Relaxed structures: Fr5Br2I3

Films of Fr5Br2I3 were cut with (100) or (110) faces. Each has the bulk's composition, and bare surfaces. Indices refer to the conventional cell of the ordered crystal (C2/m). On the cubic axes of the simpler crystal in which Br and I aren't told apart, (100) is of the type {211} and (110) is of the type {321}. The in-plane lattice was held at the bulk's, and all atoms relaxed.

Fr5Br2I3 (C2/m), relaxed in r2SCAN+D3(BJ)-ATM:
{"group": "C2/m", "cell": {"a": 18.007, "b": 5.441, "c": 13.311, "beta": 119.52}, "sites": [["Br", "4i", 0.0974, 0.5, 0.9062], ["Fr", "2a", 0, 0, 0], ["Fr", "4i", 0.0964, 0.5, 0.388], ["Fr", "4i", 0.195, 0, 0.8163], ["I", "2c", 0, 0, 0.5], ["I", "4i", 0.2083, 0, 0.2974]]}

The (110) surface of Fr5Br2I3 (C2/m), 10.1 Å film, relaxed in HSE06:
20
Lattice="9.5144 -0.016 0 -3.122 11.8948 0 0 0 22.1634" pbc="T T F"
Fr 4.843 7.271 6.454
Br 1.449 1.316 6.821
I 6.25 4.097 7.488
Fr 0.051 10.377 7.676
I 1.687 6.952 8.401
Fr 8.009 0.962 8.675
Fr 2.991 3.262 9.378
I 6.317 9.23 9.377
Br 4.776 0.008 10.51
Fr -1.491 5.818 10.476
Br -0.025 2.541 11.654
Fr 3.119 8.626 11.687
I 4.826 5.198 12.787
Fr -1.362 11.182 12.785
Fr 6.256 1.571 13.488
I -0.058 7.492 13.762
Fr 1.578 4.067 14.487
I 4.894 10.331 14.676
Br 3.302 1.234 15.342
Fr 6.3 7.157 15.709

The (110) surface of Fr5Br2I3 (C2/m), 10.1 Å film, relaxed in PBEsol:
20
Lattice="9.2926 -0.0058 0 -3.0369 11.6263 0 0 0 22.1634" pbc="T T F"
Fr 4.744 7.188 6.526
Br 1.411 1.294 6.882
I 6.102 4.046 7.533
Fr 0.073 10.136 7.745
I 1.672 6.775 8.473
Fr 7.81 0.959 8.723
Fr 2.928 3.19 9.419
I 6.184 9.049 9.443
Br 4.665 0.018 10.525
Fr -1.451 5.688 10.483
Br -0.022 2.479 11.638
Fr 3.056 8.435 11.68
I 4.714 5.069 12.721
Fr -1.322 10.934 12.745
Fr 6.125 1.532 13.44
I -0.066 7.349 13.69
Fr 1.533 3.988 14.418
I 4.796 10.071 14.631
Br 3.232 1.203 15.281
Fr 6.154 6.93 15.637

The (110) surface of Fr5Br2I3 (C2/m), 10.1 Å film, relaxed in r2SCAN:
20
Lattice="9.4754 -0.0148 0 -3.1078 11.8455 0 0 0 22.1634" pbc="T T F"
Fr 4.841 7.3 6.422
Br 1.434 1.327 6.809
I 6.214 4.097 7.473
Fr 0.081 10.343 7.653
I 1.692 6.91 8.409
Fr 7.961 0.957 8.681
Fr 2.975 3.249 9.411
I 6.316 9.202 9.413
Br 4.756 0.023 10.507
Fr -1.48 5.783 10.48
Br -0.025 2.517 11.657
Fr 3.104 8.602 11.684
I 4.783 5.168 12.75
Fr -1.351 11.136 12.752
Fr 6.246 1.568 13.482
I -0.068 7.475 13.755
Fr 1.543 4.042 14.511
I 4.885 10.273 14.691
Br 3.298 1.212 15.354
Fr 6.258 7.07 15.741

The (110) surface of Fr5Br2I3 (C2/m), 10.1 Å film, relaxed in r2SCAN+D3(BJ)-ATM:
20
Lattice="9.4034 -0.0195 0 -3.0902 11.7498 0 0 0 22.1634" pbc="T T F"
Fr 4.812 7.276 6.425
Br 1.418 1.348 6.8
I 6.163 4.074 7.474
Fr 0.095 10.28 7.637
I 1.678 6.861 8.417
Fr 7.895 0.948 8.684
Fr 2.949 3.232 9.427
I 6.283 9.134 9.432
Br 4.72 0.029 10.507
Fr -1.47 5.732 10.481
Br -0.025 2.487 11.656
Fr 3.074 8.534 11.682
I 4.724 5.113 12.732
Fr -1.344 11.034 12.736
Fr 6.203 1.549 13.479
I -0.074 7.405 13.746
Fr 1.51 3.986 14.526
I 4.845 10.173 14.69
Br 3.276 1.169 15.363
Fr 6.196 6.971 15.738
